Relaxed structures from a DFT study of Be on C's site in SiC (P63mc)

They can include metastable forms and reference structures, such as a clean host or a free molecule. Learned potentials proposed many of the starting structures, and made any amorphous part.

A periodic cell (BeC91Si92, charge +1, atomic moments summing to 1.8 μB), relaxed in r2SCAN:
184
Lattice="1.5389 7.9964 10.0772 10.7724 7.9964 0 -9.2335 10.6619 0" pbc="T T T"
Si -4.62 13.327 0
C 1.563 2.699 1.882
C -0.002 5.338 1.887
C 3.083 5.343 1.884
C -4.615 7.995 1.887
C -1.54 8 1.884
C 1.535 8 1.882
C 4.604 8.001 1.883
C 7.652 8 1.88
C -6.115 10.666 1.884
C -3.065 10.66 1.884
C 0.004 10.664 1.883
C 3.079 10.663 1.884
C 6.158 10.66 1.887
C 9.208 10.695 1.882
C -4.618 13.325 1.889
C -1.547 13.314 1.883
C 1.539 13.326 1.885
C 4.623 13.314 1.885
C 7.686 13.338 1.884
C -3.084 15.989 1.886
C -0.019 15.952 1.882
C 3.094 15.953 1.883
Be 1.54 18.657 1.857
Si -1.552 4.475 2.52
Si 1.549 4.475 2.52
Si -3.076 7.113 2.517
Si -0.001 7.117 2.513
Si 3.07 7.117 2.514
Si 6.12 7.102 2.519
Si -4.583 9.767 2.523
Si -1.529 9.775 2.515
Si 1.54 9.776 2.51
Si 4.615 9.777 2.515
Si 7.686 9.776 2.527
Si -6.15 12.442 2.529
Si -3.08 12.431 2.519
Si -0.001 12.437 2.514
Si 3.078 12.437 2.514
Si 6.158 12.434 2.519
Si -4.622 15.102 2.518
Si -1.563 15.075 2.522
Si 1.538 15.093 2.527
Si 4.638 15.076 2.523
Si 10.772 9.958 2.584
Si -0.162 17.675 2.584
Si 3.239 17.675 2.587
C 1.54 4.448 4.412
C -0.003 7.11 4.407
C 3.076 7.11 4.407
C -4.611 9.773 4.414
C -1.537 9.775 4.408
C 1.539 9.776 4.405
C 4.616 9.775 4.409
C 7.693 9.772 4.418
C -6.158 12.438 4.419
C -3.079 12.436 4.412
C -0.002 12.442 4.407
C 3.077 12.441 4.407
C 6.155 12.437 4.413
C 9.226 12.444 4.411
C -4.617 15.102 4.41
C -1.544 15.098 4.413
C 1.537 15.104 4.418
C 4.619 15.098 4.414
C 7.691 15.105 4.409
C -3.084 17.768 4.409
C -0.025 17.756 4.447
C 3.101 17.755 4.448
C 1.537 20.463 4.447
Si -0.005 5.335 5.029
Si -1.543 7.998 5.027
Si 1.537 8 5.022
Si 4.614 7.998 5.029
Si -3.072 10.662 5.04
Si 0.001 10.666 5.026
Si 3.076 10.666 5.027
Si 6.15 10.664 5.039
Si -4.613 13.328 5.04
Si -1.541 13.322 5.039
Si 1.538 13.323 5.037
Si 4.615 13.322 5.04
Si 7.688 13.332 5.039
Si -6.15 15.996 5.03
Si -3.081 15.991 5.038
Si 6.156 15.992 5.04
Si 1.538 18.657 5.028
Si 9.216 10.675 5.055
Si -0.006 15.972 5.055
Si 3.08 15.972 5.056
Si -1.559 18.663 5.055
Si 4.635 18.664 5.057
Si 3.091 21.337 5.055
C 1.537 7.997 6.917
C -3.076 10.662 6.926
C -0.002 10.669 6.913
C 3.078 10.669 6.914
C 6.154 10.662 6.927
C -4.615 13.327 6.927
C -1.54 13.328 6.926
C 1.538 13.326 6.926
C 4.616 13.328 6.927
C 7.692 13.329 6.927
C 10.766 13.323 6.914
C -6.15 15.989 6.916
C -3.079 15.994 6.925
C -0.002 15.989 6.934
C 3.077 15.989 6.934
C 6.152 15.994 6.925
C 9.225 15.991 6.913
C -4.612 18.658 6.915
C -1.543 18.66 6.934
C 1.539 18.659 6.916
C 4.621 18.661 6.935
C -0.006 21.326 6.933
C 3.081 21.327 6.934
Si -0.019 8.895 7.515
Si 3.092 8.895 7.516
Si 1.538 11.551 7.549
Si 9.231 14.216 7.549
Si -7.696 16.863 7.516
Si -1.541 11.553 7.554
Si 4.617 11.554 7.554
Si 7.689 11.553 7.561
Si -3.078 14.217 7.556
Si -0.001 14.212 7.56
Si 3.076 14.212 7.56
Si 6.153 14.218 7.556
Si -4.616 16.883 7.55
Si -1.541 16.88 7.559
Si 1.537 16.881 7.557
Si 4.615 16.881 7.559
Si 7.69 16.882 7.554
Si -3.079 19.55 7.559
Si 0 19.546 7.557
Si 3.078 19.547 7.558
Si 6.16 19.547 7.561
Si 1.536 22.211 7.557
Si 4.622 22.211 7.559
C 3.103 8.9 9.415
C -1.54 11.553 9.449
C 1.538 11.552 9.447
C 4.617 11.553 9.45
C -3.078 14.217 9.45
C 6.154 14.217 9.45
C 9.23 14.214 9.447
C -4.617 16.881 9.448
C 1.537 16.885 9.449
C 7.69 16.881 9.449
C 10.743 16.897 9.414
C 0 19.546 9.448
C 3.078 19.549 9.45
C 1.536 22.21 9.45
C 3.076 24.845 9.415
C -0.001 14.216 9.452
C 3.076 14.215 9.452
C -1.54 16.881 9.451
C 4.615 16.883 9.45
C -3.078 19.547 9.453
C 6.159 19.546 9.453
C -1.544 22.212 9.453
C 4.62 22.21 9.452
Si 1.536 7.996 9.834
Si -0.002 10.673 10.066
Si 3.077 10.674 10.066
Si -1.54 13.331 10.073
Si 1.538 13.331 10.074
Si 4.616 13.331 10.073
Si 7.688 13.325 10.073
Si -3.075 15.992 10.074
Si 0 15.995 10.073
Si 3.075 15.995 10.071
Si 6.15 15.994 10.072
Si 9.221 15.987 10.065
Si -4.608 18.654 10.068
Si -1.536 18.658 10.073
Si 1.54 18.66 10.073
Si 4.617 18.659 10.073
Si 7.695 18.658 10.075
Si -0.004 21.32 10.073
Si 3.077 21.324 10.074
Si 6.16 21.32 10.075
Si 1.527 23.982 10.066
Si 4.626 23.983 10.067

A periodic cell (BeC91Si92, charge +3, atomic moments summing to 0.5 μB), relaxed in r2SCAN:
184
Lattice="1.5389 7.9964 10.0772 10.7724 7.9964 0 -9.2335 10.6619 0" pbc="T T T"
Si -1.538 7.996 0.001
Si 1.541 7.999 0.003
Si 4.622 7.997 0.001
Si 7.691 7.987 0.001
Si -3.064 10.655 -0.001
Si 0.002 10.657 0.004
Si 3.078 10.657 0.004
Si 6.156 10.659 0.001
Si -1.535 13.325 0.001
Si 1.539 13.32 0.003
Si 4.615 13.319 -0.001
Si -0.014 15.984 0.004
Be -7.731 11.586 1.227
C 1.564 2.64 1.851
C 0.003 5.322 1.885
C 3.086 5.325 1.884
C -4.637 7.998 1.885
C -1.544 7.99 1.89
C 1.544 7.99 1.893
C 4.633 7.99 1.89
C 7.748 7.991 1.892
C 3.077 10.649 1.892
C -6.26 10.69 1.865
C -3.106 10.662 1.888
C -0.01 10.652 1.892
C 6.16 10.653 1.89
C 9.218 10.665 1.872
C -4.6 13.334 1.885
C -1.537 13.315 1.889
C 1.538 13.307 1.891
C 4.611 13.319 1.888
C 7.687 13.327 1.887
C -3.07 15.99 1.887
C -0.001 15.955 1.889
C 3.057 15.967 1.881
Si -1.547 4.468 2.526
Si 1.545 4.476 2.522
Si -3.081 7.108 2.523
Si 0.001 7.112 2.521
Si 3.085 7.11 2.523
Si 6.166 7.097 2.528
Si -4.626 9.756 2.526
Si -1.548 9.763 2.522
Si 1.534 9.767 2.522
Si 4.618 9.768 2.522
Si 7.687 9.765 2.53
Si -3.066 12.434 2.527
Si -0.001 12.424 2.524
Si 3.077 12.422 2.523
Si 6.152 12.432 2.522
Si -4.605 15.114 2.527
Si -1.553 15.081 2.531
Si 1.527 15.063 2.531
Si 4.62 15.083 2.529
Si 10.735 9.916 2.558
Si -6.079 12.484 2.583
Si -0.038 17.666 2.601
Si 3.043 17.652 2.609
C 1.539 4.43 4.403
C 0 7.105 4.416
C 3.078 7.103 4.417
C -4.634 9.774 4.406
C -1.547 9.77 4.413
C 1.535 9.768 4.418
C 4.617 9.768 4.417
C 7.695 9.767 4.416
C -6.15 12.439 4.431
C -3.079 12.435 4.416
C -0.001 12.432 4.417
C 3.077 12.431 4.418
C 6.154 12.434 4.414
C 9.235 12.436 4.413
C -4.616 15.102 4.418
C -1.54 15.095 4.419
C 1.537 15.096 4.42
C 4.611 15.101 4.415
C 7.69 15.103 4.414
C -3.077 17.767 4.418
C 3.068 17.764 4.443
C 1.539 20.419 4.398
C -0.012 17.752 4.453
Si -0.001 5.331 5.037
Si -1.544 7.994 5.034
Si 1.539 7.994 5.031
Si 4.616 7.994 5.033
Si -3.081 10.66 5.039
Si -0.007 10.657 5.031
Si 3.077 10.656 5.03
Si 6.153 10.661 5.035
Si 9.216 10.665 5.045
Si -1.537 13.318 5.043
Si 1.537 13.316 5.039
Si 4.615 13.321 5.035
Si 7.688 13.326 5.037
Si -6.153 15.99 5.037
Si -3.074 15.989 5.04
Si 6.151 15.987 5.04
Si 3.086 21.325 5.049
Si -4.6 13.332 5.056
Si -0.004 15.965 5.061
Si 3.073 15.966 5.059
Si 1.524 18.645 5.059
Si -1.552 18.658 5.053
Si 4.622 18.657 5.058
C 1.543 8.004 6.939
C -3.082 10.657 6.926
C -0.003 10.667 6.923
C 3.08 10.669 6.933
C 6.161 10.661 6.924
C -4.617 13.324 6.934
C -1.54 13.325 6.929
C 1.539 13.331 6.925
C 4.62 13.331 6.921
C 7.698 13.326 6.924
C 10.775 13.328 6.928
C -6.159 15.99 6.929
C -3.076 15.989 6.925
C 0 15.987 6.937
C 3.077 15.991 6.935
C 6.156 15.992 6.925
C 9.232 15.991 6.925
C -4.613 18.656 6.935
C -1.537 18.655 6.933
C 1.537 18.658 6.931
C 4.613 18.654 6.933
C 0.006 21.32 6.924
C 3.074 21.319 6.925
Si -0.015 8.895 7.525
Si 3.091 8.896 7.513
Si 1.531 11.562 7.538
Si 4.632 11.562 7.537
Si -7.695 16.878 7.538
Si -4.612 16.868 7.543
Si -3.066 19.55 7.548
Si -1.548 11.552 7.554
Si 7.699 11.552 7.555
Si -3.076 14.212 7.561
Si -0.003 14.212 7.563
Si 3.08 14.214 7.56
Si 6.161 14.217 7.555
Si 9.231 14.215 7.555
Si -1.539 16.876 7.563
Si 1.537 16.878 7.569
Si 4.62 16.876 7.566
Si 7.692 16.88 7.56
Si 0 19.546 7.565
Si 3.077 19.543 7.566
Si 6.156 19.542 7.564
Si 1.54 22.212 7.56
Si 4.617 22.206 7.558
C 1.528 11.57 9.439
C 4.646 11.573 9.436
C -4.617 16.863 9.443
C 10.756 16.904 9.445
C -3.061 19.553 9.448
C 3.11 8.913 9.475
C -1.541 11.553 9.45
C -3.081 14.212 9.454
C -0.004 14.217 9.456
C 3.082 14.217 9.454
C 6.165 14.22 9.451
C 9.24 14.217 9.453
C -1.541 16.879 9.457
C 1.54 16.879 9.458
C 4.621 16.877 9.459
C 7.703 16.878 9.458
C 0.003 19.546 9.457
C 3.078 19.544 9.457
C 6.156 19.541 9.456
C -1.533 22.211 9.451
C 1.544 22.214 9.454
C 4.613 22.214 9.452
C 3.079 24.886 9.473
Si 1.507 8.018 9.879
Si 3.092 10.78 9.985
Si -4.539 18.612 10.005
Si -0.009 10.684 10.062
Si -1.542 13.329 10.075
Si 7.698 13.326 10.073
Si 1.536 13.351 10.072
Si 4.629 13.351 10.072
Si -3.068 15.978 10.074
Si -3.063 21.33 10.073
Si 4.62 23.978 10.074

A periodic cell (BeC47Si48, charge +4), relaxed in HSE06:
96
Lattice="0 0 10.0772 9.2335 5.3309 0 0 10.6619 0" pbc="T T T"
Si 4.605 2.663 0.002
Si 4.613 7.98 0.002
Si 9.214 10.673 0.001
Be 1.518 0.877 1.271
C 1.531 2.603 1.87
C 4.616 2.67 1.897
C 3.052 5.319 1.889
C 6.143 5.341 1.886
C 1.506 7.98 1.885
C 4.587 7.993 1.894
C 7.661 7.981 1.884
C 9.213 10.643 1.893
C 3.016 10.693 1.87
C 6.125 10.65 1.889
C 7.692 13.315 1.886
Si 4.582 4.438 2.547
Si 1.517 4.46 2.542
Si 3.069 7.088 2.544
Si 6.12 7.111 2.546
Si 4.615 9.752 2.542
Si 7.669 9.781 2.542
Si 6.129 12.417 2.547
Si 9.216 12.412 2.547
Si 3.142 1.819 2.607
Si 7.461 4.31 2.623
Si 9.168 7.27 2.626
Si 1.637 9.644 2.624
C 1.519 4.423 4.42
C 4.598 4.437 4.426
C 7.674 4.435 4.432
C 3.056 7.099 4.424
C 6.133 7.105 4.425
C 9.215 7.099 4.444
C 1.518 9.768 4.445
C 4.588 9.771 4.42
C 7.673 9.764 4.422
C 6.138 12.431 4.426
C 9.216 12.426 4.426
C 3.068 1.774 4.453
Si 1.536 2.669 5.07
Si 4.618 2.669 5.07
Si 3.059 5.324 5.053
Si 6.114 5.343 5.063
Si 9.212 5.322 5.057
Si 1.519 7.96 5.064
Si 4.591 7.989 5.054
Si 7.649 8.003 5.064
Si 9.211 10.648 5.053
Si 3.076 10.662 5.07
Si 6.138 10.654 5.053
Si 7.681 13.291 5.063
C 4.605 2.662 6.943
C 3.06 5.325 6.934
C 6.137 5.324 6.939
C 9.216 5.325 6.949
C 1.524 7.986 6.94
C 4.6 7.99 6.934
C 7.675 7.993 6.939
C 6.139 10.654 6.934
C 9.217 10.655 6.933
C 7.676 13.32 6.939
C 1.522 2.659 6.957
C 3.061 10.655 6.958
Si 1.532 0.888 7.53
Si 7.658 6.225 7.535
Si 9.217 14.187 7.534
Si 6.14 3.548 7.566
Si 3.076 3.559 7.557
Si 1.522 6.205 7.564
Si 4.595 6.216 7.562
Si 3.067 8.864 7.555
Si 6.132 8.882 7.564
Si 9.207 8.891 7.554
Si 7.678 11.538 7.562
Si 4.618 11.551 7.557
C 1.535 0.89 9.526
C 6.14 3.549 9.463
C 3.079 3.562 9.455
C 1.523 6.216 9.461
C 4.604 6.214 9.46
C 7.659 6.225 9.463
C 3.069 8.86 9.453
C 6.141 8.879 9.461
C 9.204 8.895 9.452
C 7.681 11.548 9.46
C 4.621 11.553 9.455
C 9.218 14.187 9.462
Si 9.171 5.298 9.802
Si 1.523 2.763 10.008
Si 3.151 10.605 10.008
Si 3.065 5.341 10.075
Si 6.12 5.314 10.07
Si 1.535 7.979 10.072
Si 7.674 8.007 10.07
Si 6.154 10.651 10.074
Si 7.658 13.311 10.07

A periodic cell (BeC47Si48, charge +3, net moment 1 μB), relaxed in HSE06:
96
Lattice="0 0 10.0772 9.2335 5.3309 0 0 10.6619 0" pbc="T T T"
Si 4.611 2.665 0.006
Si 3.073 5.348 0.004
Si 6.135 5.315 0.014
Si 1.53 7.984 0.003
Si 4.614 7.981 0.004
Si 6.153 10.652 0.003
Si 9.215 10.673 0.004
Si 7.664 13.314 0.016
Be 1.514 0.925 1.235
C 1.55 2.635 1.861
C 3.066 5.323 1.893
C 6.172 5.323 1.902
C 1.495 7.972 1.888
C 4.584 7.988 1.894
C 7.66 7.98 1.879
C 6.105 10.639 1.892
C 9.211 10.631 1.893
C 2.972 10.684 1.873
C 4.616 13.326 1.897
C 7.671 13.276 1.899
Si 4.614 4.438 2.545
Si 1.526 4.458 2.535
Si 3.061 7.093 2.541
Si 6.126 7.093 2.541
Si 4.588 9.747 2.538
Si 7.661 9.772 2.539
Si 6.132 12.413 2.546
Si 9.201 12.4 2.542
Si 3.138 1.817 2.598
Si 9.186 7.243 2.574
Si 1.506 9.66 2.61
Si 7.626 14.995 2.616
C 3.065 1.771 4.446
C 1.516 4.422 4.416
C 4.595 4.433 4.428
C 3.05 7.098 4.424
C 6.129 7.096 4.424
C 9.213 7.084 4.415
C 1.504 9.765 4.447
C 4.58 9.766 4.418
C 7.668 9.759 4.421
C 6.134 12.424 4.43
C 9.209 12.422 4.427
C 7.658 15.079 4.474
Si 3.058 5.322 5.049
Si 4.589 7.984 5.049
Si 7.652 7.992 5.049
Si 9.208 10.647 5.049
Si 6.131 10.651 5.05
Si 1.529 2.662 5.054
Si 4.616 2.665 5.066
Si 6.119 5.326 5.066
Si 9.195 5.311 5.065
Si 1.51 7.962 5.062
Si 3.064 10.656 5.059
Si 7.672 13.295 5.072
C 1.522 2.663 6.943
C 4.606 2.662 6.943
C 3.06 5.33 6.932
C 6.135 5.325 6.947
C 1.518 7.99 6.945
C 4.599 7.989 6.933
C 7.677 7.989 6.931
C 3.061 10.655 6.948
C 6.139 10.652 6.933
C 9.215 10.656 6.932
C 9.218 5.331 6.956
C 7.678 13.317 6.954
Si 1.534 0.892 7.532
Si 3.077 3.562 7.55
Si 7.663 6.222 7.545
Si 9.207 8.89 7.548
Si 6.142 3.549 7.574
Si 1.521 6.208 7.565
Si 4.599 6.215 7.568
Si 3.065 8.866 7.554
Si 6.133 8.88 7.56
Si 4.615 11.549 7.555
Si 7.678 11.538 7.568
Si 9.215 14.201 7.554
C 3.09 3.574 9.447
C 9.207 8.898 9.446
C 1.559 0.912 9.489
C 6.145 3.55 9.469
C 1.525 6.219 9.463
C 4.613 6.216 9.466
C 7.668 6.231 9.466
C 3.069 8.863 9.453
C 6.142 8.881 9.457
C 7.683 11.549 9.465
C 4.623 11.554 9.455
C 9.22 14.215 9.488
Si 9.195 5.339 9.877
Si 1.537 2.779 9.996
Si 3.147 10.612 10.011
Si 7.675 8.008 10.07

A periodic cell (BeC47Si48, charge +2), relaxed in HSE06:
96
Lattice="0 0 10.0772 9.2335 5.3309 0 0 10.6619 0" pbc="T T T"
Si 4.604 2.662 0.002
Si 3.046 5.336 0.002
Si 4.596 7.975 0.001
Si 7.669 7.976 -0.001
Si 6.139 10.636 0.002
Si 9.201 10.661 0.001
Si 8.945 5.167 0.119
Be 1.545 0.897 1.363
C 1.574 2.655 1.889
C 4.636 2.68 1.893
C 3.045 5.339 1.892
C 6.085 5.341 1.864
C 7.708 7.938 1.895
C 1.492 8.045 1.894
C 4.591 8 1.893
C 6.138 10.632 1.893
C 9.223 10.643 1.893
C 3.08 10.704 1.889
C 7.665 13.265 1.865
Si 7.66 4.425 2.305
Si 1.529 4.46 2.541
Si 4.593 4.458 2.529
Si 3.058 7.116 2.535
Si 6.132 7.094 2.526
Si 4.622 9.761 2.54
Si 7.69 9.757 2.535
Si 6.154 12.415 2.529
Si 9.207 12.43 2.526
Si 3.175 1.837 2.61
Si 0.026 1.871 2.646
Si 1.627 9.755 2.646
C 7.725 4.464 4.298
C 1.532 4.427 4.427
C 4.61 4.441 4.414
C 3.062 7.106 4.42
C 6.142 7.111 4.412
C 4.595 9.779 4.426
C 7.682 9.767 4.42
C 6.147 12.438 4.414
C 9.225 12.431 4.412
C 0.003 1.787 4.477
C 3.077 1.781 4.461
C 1.543 9.778 4.476
Si 3.072 5.327 5.045
Si 6.165 5.327 5
Si 9.214 5.325 5.049
Si 4.602 7.994 5.045
Si 6.145 10.662 5.045
Si 9.221 10.655 5.044
Si 7.692 13.342 5
Si 1.543 2.67 5.097
Si 4.629 2.676 5.063
Si 1.526 7.973 5.061
Si 7.665 8.002 5.062
Si 3.08 10.668 5.096
C 4.604 2.662 6.94
C 3.055 5.321 6.928
C 6.142 5.319 6.9
C 9.205 5.318 6.946
C 1.519 7.985 6.937
C 4.597 7.991 6.928
C 7.672 7.991 6.939
C 6.132 10.652 6.928
C 9.215 10.654 6.927
C 7.674 13.327 6.899
C 1.521 2.643 6.989
C 3.046 10.662 6.988
Si 4.597 6.21 7.541
Si 7.673 11.543 7.541
Si 9.205 14.195 7.55
Si 1.486 0.861 7.616
Si 3.071 3.552 7.566
Si 6.146 3.552 7.55
Si 1.518 6.209 7.565
Si 7.66 6.21 7.551
Si 3.059 8.864 7.561
Si 6.133 8.877 7.565
Si 9.205 8.885 7.562
Si 4.609 11.551 7.566
C 4.57 6.212 9.435
C 7.62 6.217 9.438
C 7.66 11.518 9.435
C 9.191 14.157 9.437
C 3.066 3.55 9.461
C 6.135 3.546 9.45
C 1.508 6.211 9.464
C 3.054 8.861 9.458
C 6.13 8.867 9.464
C 9.198 8.883 9.459
C 4.604 11.547 9.46
C 1.448 0.839 9.619
Si 1.512 2.727 10.033
Si 3.114 10.613 10.032
Si 6.084 5.329 10.06
Si 1.504 7.99 10.076
Si 7.653 13.271 10.06

A periodic cell (BeC47Si48, charge +1, net moment 3 μB), relaxed in HSE06:
96
Lattice="0 0 10.0772 9.2335 5.3309 0 0 10.6619 0" pbc="T T T"
Si 0.001 5.331 0
Si 4.619 7.993 0
Si 4.617 13.325 0
C 1.563 2.696 1.884
C 0.001 5.331 1.89
C 3.077 5.331 1.882
C 6.117 5.334 1.883
C 1.554 7.957 1.883
C 4.62 7.992 1.89
C 7.669 8.025 1.882
Be 0.006 10.661 1.856
C 3.118 10.665 1.884
C 6.157 10.656 1.882
C 4.615 13.323 1.89
C 7.68 13.289 1.883
Si 4.59 4.432 2.524
Si 1.547 4.47 2.523
Si 0 7.101 2.528
Si 3.098 7.086 2.522
Si 6.152 7.107 2.527
Si 4.646 9.763 2.522
Si 7.689 9.797 2.524
Si 3.081 12.439 2.53
Si 6.136 12.416 2.524
Si 9.232 7.3 2.588
Si 1.709 9.673 2.588
Si 7.528 15.006 2.588
C 0.001 1.801 4.447
C 1.54 4.449 4.414
C 4.611 4.438 4.413
C 0 7.108 4.419
C 3.083 7.103 4.413
C 6.158 7.104 4.418
C 1.563 9.759 4.447
C 4.624 9.768 4.412
C 7.693 9.777 4.414
C 3.077 12.436 4.42
C 6.151 12.432 4.414
C 7.673 15.089 4.446
Si 1.553 2.68 5.05
Si 0 5.329 5.042
Si 3.079 5.33 5.044
Si 6.137 5.332 5.05
Si 4.618 7.994 5.043
Si 7.683 8.009 5.05
Si 0.002 10.66 5.021
Si 3.1 10.664 5.05
Si 6.156 10.659 5.044
Si 4.618 13.326 5.043
Si 1.546 7.976 5.05
Si 7.689 13.306 5.05
C 1.546 2.674 6.927
C 0.001 5.328 6.928
C 3.078 5.33 6.929
C 6.147 5.328 6.927
C 1.546 7.986 6.927
C 4.617 7.995 6.928
C 7.692 8.004 6.927
C 0.003 10.66 6.916
C 3.091 10.659 6.927
C 6.156 10.659 6.929
C 4.618 13.325 6.928
C 7.69 13.316 6.928
Si 7.681 6.227 7.521
Si 0.002 8.864 7.522
Si 1.559 11.559 7.523
Si 0.003 3.555 7.557
Si 3.086 3.557 7.561
Si 1.54 6.211 7.562
Si 4.613 6.221 7.56
Si 3.082 8.882 7.558
Si 6.152 8.885 7.56
Si 7.696 11.541 7.561
Si 4.625 11.552 7.562
Si 6.155 14.213 7.557
C 7.67 6.233 9.418
C 0.001 8.852 9.419
C 1.57 11.566 9.42
C 0.002 3.554 9.452
C 3.084 3.556 9.454
C 1.54 6.215 9.453
C 4.616 6.22 9.453
C 3.081 8.883 9.453
C 6.155 8.883 9.452
C 7.696 11.544 9.454
C 4.623 11.551 9.455
C 6.158 14.214 9.452
Si 0.002 10.661 9.825
Si 1.542 2.676 10.069
Si 3.079 5.331 10.073
Si 6.147 5.325 10.067
Si 1.549 7.988 10.068
Si 7.695 8.005 10.067
Si 3.09 10.656 10.069
Si 6.157 10.657 10.073
Si 7.687 13.318 10.068

A periodic cell (BeC47Si48, net moment 2 μB), relaxed in HSE06:
96
Lattice="0 0 10.0772 9.2335 5.3309 0 0 10.6619 0" pbc="T T T"
Si 4.62 2.668 0.003
Si 0.002 5.334 0.003
Si 3.081 5.338 0
Si 6.152 5.328 0.01
Si 4.62 7.997 0.002
Si 6.16 10.661 0
Si 7.69 13.325 0.01
C 1.581 2.725 1.878
C 4.612 2.663 1.89
C 3.067 5.344 1.885
C 6.083 5.325 1.892
Be 9.162 5.302 1.903
C 1.545 7.977 1.884
C 4.62 7.993 1.891
C 7.682 8.015 1.881
C 6.151 10.643 1.885
C 3.134 10.668 1.881
C 9.231 10.665 1.891
C 7.649 13.254 1.893
Si 3.082 1.782 2.52
Si 0.041 1.925 2.54
Si 4.582 4.44 2.521
Si 1.545 4.477 2.518
Si 3.089 7.1 2.52
Si 6.156 7.091 2.522
Si 4.642 9.761 2.519
Si 7.69 9.786 2.519
Si 6.131 12.405 2.522
Si 9.217 12.443 2.524
Si 1.678 9.727 2.553
Si 7.558 15.011 2.572
C 0.002 1.794 4.427
C 3.073 1.775 4.414
C 4.599 4.439 4.416
C 1.535 4.45 4.412
C 3.079 7.106 4.413
C 6.156 7.101 4.418
C 1.553 9.766 4.433
C 4.62 9.767 4.412
C 7.691 9.776 4.412
C 6.143 12.427 4.417
C 9.226 12.442 4.42
C 7.648 15.076 4.471
Si 1.544 2.676 5.039
Si 4.613 2.664 5.039
Si 3.072 5.332 5.043
Si 9.215 5.322 5.008
Si 1.539 7.987 5.041
Si 4.619 7.993 5.039
Si 7.689 8.002 5.038
Si 3.09 10.662 5.04
Si 6.154 10.658 5.043
Si 9.23 10.664 5.04
Si 6.135 5.322 5.053
Si 7.676 13.312 5.056
C 0.001 0.001 6.914
C 1.544 2.677 6.919
C 4.618 2.667 6.928
C 0 5.331 6.928
C 3.077 5.334 6.929
C 6.143 5.332 6.935
C 1.543 7.993 6.925
C 4.617 7.996 6.927
C 7.693 8.002 6.923
C 3.09 10.661 6.92
C 6.157 10.66 6.929
C 7.69 13.315 6.937
Si 1.556 0.899 7.52
Si 7.685 6.224 7.533
Si 0 8.875 7.536
Si 0.002 3.555 7.554
Si 3.084 3.559 7.558
Si 6.157 3.554 7.564
Si 1.539 6.217 7.56
Si 4.614 6.223 7.566
Si 3.081 8.886 7.555
Si 6.154 8.886 7.559
Si 7.696 11.545 7.567
Si 4.624 11.554 7.559
C 1.582 0.914 9.404
C 3.089 3.564 9.449
C 7.682 6.233 9.43
C 0.005 8.87 9.434
C 0.006 3.557 9.451
C 6.16 3.556 9.457
C 1.541 6.221 9.452
C 4.618 6.225 9.455
C 3.083 8.889 9.452
C 6.157 8.887 9.451
C 7.699 11.548 9.456
C 4.629 11.555 9.45
Si 0.031 0.023 9.902
Si 1.551 2.68 10.068
Si 1.545 7.997 10.073
Si 7.697 8.003 10.072
Si 3.093 10.666 10.068

A periodic cell (BeC47Si48, charge -2), relaxed in HSE06:
96
Lattice="0 0 10.0772 9.2335 5.3309 0 0 10.6619 0" pbc="T T T"
Si 1.539 2.653 0.008
Si 4.618 2.667 0.008
Si 0 5.329 0.007
Si 3.078 5.33 0.008
Si 6.165 5.338 0.008
Si 1.529 8.001 0.008
Si 4.614 7.998 0.007
Si 7.693 7.986 0.008
Si 3.067 10.669 0.008
Si 6.155 10.663 0.008
Si 7.706 13.333 0.007
Be 0.001 0.001 1.902
C 1.563 2.718 1.89
C 4.609 2.661 1.892
C -0.001 5.337 1.892
C 3.077 5.329 1.888
C 6.093 5.329 1.891
C 1.574 7.94 1.89
C 4.621 7.993 1.892
C 7.662 8.056 1.89
C 3.136 10.657 1.89
C 6.154 10.663 1.888
C 7.662 13.277 1.89
Si 3.061 1.768 2.513
Si 4.593 4.438 2.513
Si 7.633 4.409 2.534
Si 1.544 4.46 2.512
Si 3.092 7.089 2.513
Si 6.165 7.101 2.513
Si 9.225 7.178 2.536
Si 1.596 9.733 2.535
Si 4.635 9.77 2.512
Si 7.685 9.796 2.514
Si 6.14 12.422 2.512
Si 9.232 12.452 2.513
C 3.069 1.772 4.416
C 4.604 4.437 4.411
C 1.54 4.456 4.411
C -0.001 7.116 4.415
C 3.089 7.1 4.411
C 6.162 7.104 4.416
C 4.628 9.768 4.411
C 7.693 9.787 4.412
C 6.144 12.432 4.41
C 7.656 4.42 4.452
C 9.232 7.152 4.454
C 1.576 9.751 4.454
Si -0.001 0 4.978
Si 1.532 2.68 5.042
Si 4.61 2.662 5.034
Si 0 5.339 5.034
Si 3.078 5.331 5.039
Si 6.146 5.319 5.041
Si 1.554 7.993 5.042
Si 4.624 7.993 5.034
Si 7.699 8.011 5.042
Si 3.087 10.65 5.042
Si 6.156 10.662 5.04
Si 7.68 13.325 5.041
C -0.001 0 6.896
C 1.545 2.678 6.923
C 4.616 2.665 6.926
C 0 5.331 6.926
C 3.078 5.33 6.929
C 6.14 5.331 6.923
C 1.547 7.983 6.922
C 4.617 7.996 6.926
C 7.687 8.01 6.923
C 3.092 10.661 6.923
C 6.155 10.662 6.93
C 7.687 13.314 6.922
Si 1.546 0.892 7.534
Si 7.688 6.224 7.533
Si 0.001 8.877 7.532
Si 0 3.551 7.559
Si 3.08 3.554 7.566
Si 6.159 3.555 7.559
Si 1.539 6.218 7.565
Si 4.616 6.221 7.566
Si 3.076 8.886 7.559
Si 6.154 8.886 7.566
Si 7.696 11.549 7.566
Si 4.618 11.552 7.566
C 1.564 0.903 9.398
C 7.67 6.236 9.397
C 0.003 8.855 9.396
C 0.001 3.552 9.455
C 3.082 3.557 9.456
C 6.159 3.556 9.455
C 1.541 6.214 9.455
C 4.613 6.222 9.455
C 3.077 8.887 9.454
C 6.152 8.889 9.455
C 7.695 11.546 9.455
C 4.622 11.553 9.455
Si 9.232 5.33 10.024
